Relaxed structures: Ra2PbTeO6

In Ra2PbTeO6, one Pb atom in 4 was replaced by Al, In or Bi. All runs used one cell of 40 atoms, in which the atoms and the lattice relaxed.

Ra2PbTeO6 (Fm-3m), relaxed in r2SCAN (our DFT code):
{"group": "Fm-3m", "cell": {"a": 8.753}, "sites": [["O", "24e", 0, 0, 0.278], ["Pb", "4a", 0, 0, 0], ["Ra", "8c", 0.25, 0.25, 0.25], ["Te", "4b", 0, 0, 0.5]]}

Ra2PbTeO6 (Fm-3m), relaxed in PBEsol (our DFT code):
{"group": "Fm-3m", "cell": {"a": 8.709}, "sites": [["O", "24e", 0, 0, 0.2759], ["Pb", "4a", 0, 0, 0], ["Ra", "8c", 0.25, 0.25, 0.25], ["Te", "4b", 0, 0, 0.5]]}

Ra2PbTeO6 (Fm-3m), relaxed in r2SCAN+rVV10 (our DFT code):
{"group": "Fm-3m", "cell": {"a": 8.716}, "sites": [["O", "24e", 0, 0, 0.2774], ["Pb", "4a", 0, 0, 0], ["Ra", "8c", 0.25, 0.25, 0.25], ["Te", "4b", 0, 0, 0.5]]}

Ra2PbTeO6 (Fm-3m), relaxed in mBEEF (VASP):
{"group": "Fm-3m", "cell": {"a": 8.772}, "sites": [["O", "24e", 0, 0, 0.2784], ["Pb", "4a", 0, 0, 0], ["Ra", "8c", 0.25, 0.25, 0.25], ["Te", "4b", 0, 0, 0.5]]}

Al substituting for Pb in Ra2PbTeO6 (Fm-3m), 1 in 4, relaxed in r2SCAN (our DFT code):
{"group": "Pm-3m", "cell": {"a": 8.625}, "sites": [["Al", "1a", 0, 0, 0], ["O", "6e", 0, 0, 0.2457], ["O", "6f", 0.2758, 0.5, 0.5], ["O", "12h", 0, 0.2248, 0.5], ["Pb", "3c", 0, 0.5, 0.5], ["Ra", "8g", 0.2459, 0.2459, 0.2459], ["Te", "1b", 0.5, 0.5, 0.5], ["Te", "3d", 0, 0, 0.5]]}

Al substituting for Pb in Ra2PbTeO6 (Fm-3m), 1 in 4, relaxed in PBEsol (our DFT code):
{"group": "Pm-3m", "cell": {"a": 8.581}, "sites": [["Al", "1a", 0, 0, 0], ["O", "6e", 0, 0, 0.2447], ["O", "6f", 0.2737, 0.5, 0.5], ["O", "12h", 0, 0.2274, 0.5], ["Pb", "3c", 0, 0.5, 0.5], ["Ra", "8g", 0.2455, 0.2455, 0.2455], ["Te", "1b", 0.5, 0.5, 0.5], ["Te", "3d", 0, 0, 0.5]]}

Al substituting for Pb in Ra2PbTeO6 (Fm-3m), 1 in 4, relaxed in r2SCAN+rVV10 (our DFT code):
{"group": "Pm-3m", "cell": {"a": 8.589}, "sites": [["Al", "1a", 0, 0, 0], ["O", "6e", 0, 0, 0.2453], ["O", "6f", 0.2754, 0.5, 0.5], ["O", "12h", 0, 0.2254, 0.5], ["Pb", "3c", 0, 0.5, 0.5], ["Ra", "8g", 0.2461, 0.2461, 0.2461], ["Te", "1b", 0.5, 0.5, 0.5], ["Te", "3d", 0, 0, 0.5]]}

Al substituting for Pb in Ra2PbTeO6 (Fm-3m), 1 in 4, relaxed in mBEEF (VASP):
{"group": "Pm-3m", "cell": {"a": 8.639}, "sites": [["Al", "1a", 0, 0, 0], ["O", "6e", 0, 0, 0.2452], ["O", "6f", 0.2761, 0.5, 0.5], ["O", "12h", 0, 0.2245, 0.5], ["Pb", "3c", 0, 0.5, 0.5], ["Ra", "8g", 0.2453, 0.2453, 0.2453], ["Te", "1b", 0.5, 0.5, 0.5], ["Te", "3d", 0, 0, 0.5]]}

In substituting for Pb in Ra2PbTeO6 (Fm-3m), 1 in 4, relaxed in r2SCAN (our DFT code):
{"group": "Pm-3m", "cell": {"a": 8.692}, "sites": [["In", "1a", 0, 0, 0], ["O", "6e", 0, 0, 0.2643], ["O", "6f", 0.2771, 0.5, 0.5], ["O", "12h", 0, 0.224, 0.5], ["Pb", "3c", 0, 0.5, 0.5], ["Ra", "8g", 0.2488, 0.2488, 0.2488], ["Te", "1b", 0.5, 0.5, 0.5], ["Te", "3d", 0, 0, 0.5]]}

In substituting for Pb in Ra2PbTeO6 (Fm-3m), 1 in 4, relaxed in PBEsol (our DFT code):
{"group": "Pm-3m", "cell": {"a": 8.646}, "sites": [["In", "1a", 0, 0, 0], ["O", "6e", 0, 0, 0.2623], ["O", "6f", 0.2748, 0.5, 0.5], ["O", "12h", 0, 0.2266, 0.5], ["Pb", "3c", 0, 0.5, 0.5], ["Ra", "8g", 0.2486, 0.2486, 0.2486], ["Te", "1b", 0.5, 0.5, 0.5], ["Te", "3d", 0, 0, 0.5]]}

In substituting for Pb in Ra2PbTeO6 (Fm-3m), 1 in 4, relaxed in r2SCAN+rVV10 (our DFT code):
{"group": "Pm-3m", "cell": {"a": 8.654}, "sites": [["In", "1a", 0, 0, 0], ["O", "6e", 0, 0, 0.2631], ["O", "6f", 0.2768, 0.5, 0.5], ["O", "12h", 0, 0.2249, 0.5], ["Pb", "3c", 0, 0.5, 0.5], ["Ra", "8g", 0.2489, 0.2489, 0.2489], ["Te", "1b", 0.5, 0.5, 0.5], ["Te", "3d", 0, 0, 0.5]]}

In substituting for Pb in Ra2PbTeO6 (Fm-3m), 1 in 4, relaxed in mBEEF (VASP):
{"group": "Pm-3m", "cell": {"a": 8.71}, "sites": [["In", "1a", 0, 0, 0], ["O", "6e", 0, 0, 0.265], ["O", "6f", 0.2775, 0.5, 0.5], ["O", "12h", 0, 0.2237, 0.5], ["Pb", "3c", 0, 0.5, 0.5], ["Ra", "8g", 0.2488, 0.2488, 0.2488], ["Te", "1b", 0.5, 0.5, 0.5], ["Te", "3d", 0, 0, 0.5]]}

Bi substituting for Pb in Ra2PbTeO6 (Fm-3m), 1 in 4, relaxed in r2SCAN (our DFT code):
{"group": "Pm-3m", "cell": {"a": 8.749}, "sites": [["Bi", "1a", 0, 0, 0], ["O", "6e", 0, 0, 0.2695], ["O", "6f", 0.2757, 0.5, 0.5], ["O", "12h", 0, 0.2229, 0.5], ["Pb", "3c", 0, 0.5, 0.5], ["Ra", "8g", 0.2521, 0.2521, 0.2521], ["Te", "1b", 0.5, 0.5, 0.5], ["Te", "3d", 0, 0, 0.5]]}

Bi substituting for Pb in Ra2PbTeO6 (Fm-3m), 1 in 4, relaxed in PBEsol (our DFT code):
{"group": "Pm-3m", "cell": {"a": 8.707}, "sites": [["Bi", "1a", 0, 0, 0], ["O", "6e", 0, 0, 0.2677], ["O", "6f", 0.2735, 0.5, 0.5], ["O", "12h", 0, 0.2252, 0.5], ["Pb", "3c", 0, 0.5, 0.5], ["Ra", "8g", 0.2521, 0.2521, 0.2521], ["Te", "1b", 0.5, 0.5, 0.5], ["Te", "3d", 0, 0, 0.5]]}

Bi substituting for Pb in Ra2PbTeO6 (Fm-3m), 1 in 4, relaxed in r2SCAN+rVV10 (our DFT code):
{"group": "Pm-3m", "cell": {"a": 8.713}, "sites": [["Bi", "1a", 0, 0, 0], ["O", "6e", 0, 0, 0.2692], ["O", "6f", 0.2752, 0.5, 0.5], ["O", "12h", 0, 0.2235, 0.5], ["Pb", "3c", 0, 0.5, 0.5], ["Ra", "8g", 0.2521, 0.2521, 0.2521], ["Te", "1b", 0.5, 0.5, 0.5], ["Te", "3d", 0, 0, 0.5]]}

Bi substituting for Pb in Ra2PbTeO6 (Fm-3m), 1 in 4, relaxed in mBEEF (VASP):
{"group": "Pm-3m", "cell": {"a": 8.765}, "sites": [["Bi", "1a", 0, 0, 0], ["O", "6e", 0, 0, 0.2695], ["O", "6f", 0.276, 0.5, 0.5], ["O", "12h", 0, 0.2226, 0.5], ["Pb", "3c", 0, 0.5, 0.5], ["Ra", "8g", 0.252, 0.252, 0.252], ["Te", "1b", 0.5, 0.5, 0.5], ["Te", "3d", 0, 0, 0.5]]}
